Computed properties of Lu2ScS4 (Cm)

This crystal was modelled from Sc3S4 (C2/m; itself a constructed crystal) by replacing 66.7% of the Sc by Lu in an ordered pattern.

Method
The DFT code relaxed the cell in r2SCAN, with the DFT code's soft PAW datasets, plane waves to 500 eV, Gaussian smearing of 0.1 eV. A copy was also relaxed with PBEsol and the machine-learned potential SevenNet-l3i5.

Computing times, on virtual CPUs of a shared Intel Xeon server
Method | k-points | One run
r2SCAN | 10×10×6 | 3.2 min on 2 CPUs
PBEsol | 10×10×6 | 4 min on 1 CPU
SevenNet-l3i5 | n/a | under 1 s on 1 CPU
One run is the wall time to compute the 7-atom cell from scratch, at fixed geometry with those k-points, plus any analysis of its bands, orbitals and charges, which differs between methods.

The formation energy's elemental references include the S8 molecule. The density of states is a broadened average over interpolated bands, and can be 20% or more from the value at the Fermi level itself.

Structure
The crystal is monoclinic, Cm (No. 8), with a = 12.562 Å, b = 3.773 Å, c = 6.540 Å, β = 101.1°. Its sites are S 2a (0.1337, 0, 0.362), 2a (0.8700, 0, 0.629), 2a (0.3728, 0, 0.126), 2a (0.6255, 0, 0.884); Lu 2a (0.9977, 0, 0.003), 2a (0.2446, 0, 0.740); Sc 2a (0.7556, 0, 0.257).

Properties
Formation energy (eV/atom): r2SCAN gives −2.299, PBEsol gives −2.068, SevenNet-l3i5 gives −2.029
Volume per atom (Å³): r2SCAN gives 21.73, PBEsol gives 20.89, SevenNet-l3i5 gives 22.14
Bulk modulus (GPa): PBEsol gives 66, SevenNet-l3i5 gives 60
Density of states within 0.4 eV of E_F (states/eV per atom): r2SCAN gives 0.28, PBEsol gives 0.26
Shear modulus (GPa): PBEsol gives 47, SevenNet-l3i5 gives 32
Debye temperature from elasticity (K): PBEsol gives 335, SevenNet-l3i5 gives 283

It has no band gap in r2SCAN, and the states at the Fermi level are mainly Lu d and Sc d.

Stability
At 0 K, r2SCAN finds no imaginary vibration at the zone centre.